Relaxed structures: Pnma SrH2(100) on Fd-3m Si(110)

3 cells of SrH2(100) on 4 of Si(110), with [010] along [1-10]; the film is strained by +0.2% and −0.6% in the plane and +0.2% along its normal. The learned potential PET-MAD placed the film on the substrate, for up to three pairs of terminations. DFT then relaxed up to 6 Å on each side of the interface, with the rest of the substrate held and the rest of the film rigid, and the same atoms of each slab alone.

The interface (80 H, 96 Si and 36 Sr atoms), relaxed in r2SCAN+rVV10:
212
Lattice="3.8403 0 0 0 21.724 0 0 0 56" pbc="T T F"
H 0.008 2.223 7.1
H 1.932 4.58 7.1
H 0.008 7.654 7.1
H 1.932 10.011 7.1
H 0.008 13.085 7.1
H 1.932 15.442 7.1
H 0.008 18.516 7.1
H 1.932 20.873 7.1
Si 1.927 0.02 8.316
Si 0.008 1.355 8.317
Si 1.927 5.451 8.316
Si 0.008 6.786 8.317
Si 1.927 10.882 8.316
Si 0.008 12.217 8.317
Si 1.927 16.313 8.316
Si 0.008 17.648 8.317
Si 0.006 2.723 10.216
Si 1.927 4.077 10.215
Si 0.006 8.154 10.216
Si 1.927 9.508 10.215
Si 0.006 13.585 10.216
Si 1.927 14.939 10.215
Si 0.006 19.016 10.216
Si 1.927 20.37 10.215
Si 1.922 0.004 12.13
Si 0.004 1.359 12.129
Si 1.922 5.435 12.13
Si 0.004 6.79 12.129
Si 1.922 10.866 12.13
Si 0.004 12.221 12.129
Si 1.922 16.297 12.13
Si 0.004 17.652 12.129
Si 0 2.715 14.043
Si 1.92 4.073 14.043
Si 0 8.146 14.043
Si 1.92 9.504 14.043
Si 0 13.578 14.043
Si 1.92 14.935 14.043
Si 0 19.009 14.043
Si 1.92 20.366 14.043
Si 1.92 0 15.964
Si 0 1.358 15.964
Si 1.92 5.431 15.964
Si 0 6.789 15.964
Si 1.92 10.862 15.964
Si 0 12.22 15.964
Si 1.92 16.293 15.964
Si 0 17.651 15.964
Si 0 2.715 17.884
Si 1.92 4.073 17.884
Si 0 8.146 17.884
Si 1.92 9.504 17.884
Si 0 13.578 17.884
Si 1.92 14.935 17.884
Si 0 19.009 17.884
Si 1.92 20.366 17.884
Si 1.92 0 19.804
Si 0 1.358 19.804
Si 1.92 5.431 19.804
Si 0 6.789 19.804
Si 1.92 10.862 19.804
Si 0 12.22 19.804
Si 1.92 16.293 19.804
Si 0 17.651 19.804
Si 0 2.715 21.724
Si 1.92 4.073 21.724
Si 0 8.146 21.724
Si 1.92 9.504 21.724
Si 0 13.578 21.724
Si 1.92 14.935 21.724
Si 0 19.009 21.724
Si 1.92 20.366 21.724
Si 1.92 0 23.644
Si 0 1.358 23.644
Si 1.92 5.431 23.644
Si 0 6.789 23.644
Si 1.92 10.862 23.644
Si 0 12.22 23.644
Si 1.92 16.293 23.644
Si 0 17.651 23.644
Si 1.917 4.022 25.523
Si 0.021 8.186 25.522
Si 3.795 19.039 25.547
Si 3.824 2.659 25.613
Si 1.945 9.532 25.583
Si 0.015 13.566 25.568
Si 1.922 14.934 25.58
Si 1.871 20.407 25.604
Si 1.957 5.445 27.374
Si 0.06 6.782 27.379
Si 3.771 17.653 27.432
Si 0.078 12.207 27.503
Si 1.862 16.3 27.496
Si 3.736 1.365 27.61
Si 2.019 10.842 27.551
Si 1.808 21.703 27.6
Si 1.804 4.042 29.203
Si 0.309 8.223 29.202
Si 3.814 13.752 29.256
Si 3.635 19.075 29.28
Si 1.873 15.136 29.536
Si 3.704 2.678 29.598
Si 2.215 9.584 29.581
Si 1.718 20.441 29.615
H 1.808 5.064 30.381
H 0.439 7.205 30.377
H 3.573 18.05 30.433
H 3.805 12.891 30.543
Sr 3.44 0.123 32.015
Sr 2.552 7.288 31.957
Sr 0.942 11.136 32.1
Sr 1.488 18.182 32.155
Sr 1.4 3.512 32.263
Sr 3.227 14.779 32.33
H 1.502 1.306 32.519
H 3.215 5.101 32.626
H 3.381 19.52 32.625
H 2.889 12.333 32.681
H 1.304 15.915 32.755
H 2.883 9.408 33.227
H 0.768 7.109 33.522
H 3.32 2.512 33.649
H 3.215 16.959 33.626
H 1.105 13.693 33.867
H 1.342 21.083 33.902
H 1.078 11.121 34.491
H 1.318 18.472 34.546
H 1.337 4.027 34.595
Sr 3.257 5.169 35.143
Sr 3.019 12.498 35.149
Sr 3.239 19.723 35.103
Sr 1.335 1.591 35.198
Sr 1.231 16.23 35.218
Sr 1.087 8.901 35.256
H 3.128 14.796 35.746
H 3.234 0.313 35.837
H 3.023 7.536 35.756
H 3.146 3.167 36.598
H 3.146 10.409 36.598
H 3.146 17.65 36.598
H 1.226 5.715 36.927
H 1.226 12.956 36.927
H 1.226 20.197 36.927
H 1.223 1.333 37.68
H 1.223 8.575 37.68
H 1.223 15.816 37.68
Sr 3.144 0.013 38.279
Sr 3.144 7.254 38.279
Sr 3.144 14.496 38.279
Sr 1.223 3.633 38.414
Sr 1.223 10.875 38.414
Sr 1.223 18.116 38.414
H 3.144 4.954 39.012
H 3.144 12.195 39.012
H 3.144 19.437 39.012
H 3.145 2.098 39.764
H 3.145 9.34 39.764
H 3.145 16.581 39.764
H 1.225 6.792 40.095
H 1.225 14.033 40.095
H 1.225 21.275 40.095
H 1.228 3.932 40.844
H 1.228 11.174 40.844
H 1.228 18.415 40.844
Sr 3.147 5.253 41.445
Sr 3.147 12.494 41.445
Sr 3.147 19.736 41.445
Sr 1.228 1.633 41.581
Sr 1.228 8.874 41.581
Sr 1.228 16.115 41.581
H 3.147 0.312 42.181
H 3.147 7.553 42.181
H 3.147 14.795 42.181
H 3.146 3.167 42.93
H 3.146 10.409 42.93
H 3.146 17.65 42.93
H 1.226 5.715 43.259
H 1.226 12.956 43.259
H 1.226 20.197 43.259
H 1.224 1.33 43.991
H 1.224 8.572 43.991
H 1.224 15.813 43.991
Sr 3.145 0.035 44.639
Sr 3.145 7.277 44.639
Sr 3.145 14.518 44.639
Sr 1.225 3.621 44.734
Sr 1.225 10.862 44.734
Sr 1.225 18.104 44.734
H 3.147 4.97 45.304
H 3.147 12.211 45.304
H 3.147 19.453 45.304
H 3.147 2.143 46.092
H 3.147 9.385 46.092
H 3.147 16.626 46.092
H 1.229 6.798 46.472
H 1.229 14.039 46.472
H 1.229 21.28 46.472
H 1.229 3.991 47.119
H 1.229 11.232 47.119
H 1.229 18.473 47.119
Sr 3.151 5.209 47.708
Sr 3.151 12.451 47.708
Sr 3.151 19.692 47.708
Sr 1.234 1.723 48.067
Sr 1.234 8.964 48.067
Sr 1.234 16.206 48.067
H 3.153 0.186 48.661
H 3.153 7.428 48.661
H 3.153 14.669 48.661
H 3.15 3.1 48.933
H 3.15 10.342 48.933
H 3.15 17.583 48.933

The strained slab of Pnma SrH2(100) alone (72 H and 36 Sr atoms), relaxed in r2SCAN+rVV10:
108
Lattice="3.8403 0 0 0 21.724 0 0 0 32" pbc="T T F"
H 1.201 5.777 6.999
H 1.208 13.018 6.999
H 1.204 20.259 6.999
H 1.204 1.458 7.255
H 1.203 8.699 7.257
H 1.209 15.941 7.256
Sr 3.122 7.166 7.878
Sr 3.128 14.407 7.877
Sr 3.124 21.649 7.877
Sr 1.202 3.672 8.238
Sr 1.206 10.914 8.238
Sr 1.204 18.155 8.238
H 3.122 4.895 8.807
H 3.126 12.137 8.807
H 3.124 19.378 8.807
H 3.124 2.101 9.453
H 3.123 9.343 9.453
H 3.126 16.584 9.453
H 1.202 6.741 9.836
H 1.204 13.982 9.836
H 1.203 21.223 9.836
H 1.202 3.914 10.627
H 1.203 11.155 10.627
H 1.204 18.396 10.627
Sr 3.122 5.261 11.21
Sr 3.123 12.502 11.21
Sr 3.124 19.743 11.21
Sr 1.203 1.61 11.315
Sr 1.202 8.852 11.315
Sr 1.203 16.093 11.315
H 3.123 0.31 11.936
H 3.122 7.552 11.935
H 3.123 14.793 11.936
H 3.123 3.173 12.675
H 3.123 10.414 12.675
H 3.123 17.656 12.675
H 1.202 5.72 13.004
H 1.202 12.961 13.004
H 1.202 20.203 13.004
H 1.199 1.339 13.757
H 1.199 8.58 13.757
H 1.199 15.822 13.757
Sr 3.12 0.018 14.355
Sr 3.12 7.26 14.355
Sr 3.12 14.501 14.355
Sr 1.199 3.639 14.491
Sr 1.199 10.88 14.491
Sr 1.199 18.122 14.491
H 3.12 4.96 15.089
H 3.12 12.201 15.089
H 3.12 19.442 15.089
H 3.121 2.104 15.841
H 3.121 9.345 15.841
H 3.121 16.587 15.841
H 1.201 6.798 16.172
H 1.201 14.039 16.172
H 1.201 21.28 16.172
H 1.204 3.938 16.921
H 1.204 11.179 16.921
H 1.204 18.421 16.921
Sr 3.123 5.259 17.521
Sr 3.123 12.5 17.521
Sr 3.123 19.741 17.521
Sr 1.204 1.638 17.657
Sr 1.204 8.88 17.657
Sr 1.204 16.121 17.657
H 3.124 0.318 18.258
H 3.124 7.559 18.258
H 3.124 14.8 18.258
H 3.123 3.173 19.007
H 3.123 10.414 19.007
H 3.123 17.656 19.007
H 1.202 5.72 19.336
H 1.202 12.961 19.336
H 1.202 20.203 19.336
H 1.2 1.336 20.067
H 1.2 8.577 20.067
H 1.2 15.819 20.067
Sr 3.121 0.041 20.716
Sr 3.121 7.282 20.716
Sr 3.121 14.524 20.716
Sr 1.202 3.627 20.81
Sr 1.202 10.868 20.81
Sr 1.202 18.109 20.81
H 3.123 4.976 21.381
H 3.123 12.217 21.381
H 3.123 19.458 21.381
H 3.123 2.149 22.168
H 3.123 9.39 22.168
H 3.123 16.632 22.168
H 1.205 6.803 22.549
H 1.205 14.044 22.549
H 1.205 21.286 22.549
H 1.205 3.996 23.195
H 1.205 11.237 23.195
H 1.205 18.479 23.195
Sr 3.127 5.215 23.784
Sr 3.127 12.456 23.784
Sr 3.127 19.698 23.784
Sr 1.211 1.729 24.143
Sr 1.211 8.97 24.143
Sr 1.211 16.211 24.143
H 3.129 0.192 24.738
H 3.129 7.433 24.738
H 3.129 14.675 24.738
H 3.126 3.106 25.01
H 3.126 10.347 25.01
H 3.126 17.589 25.01
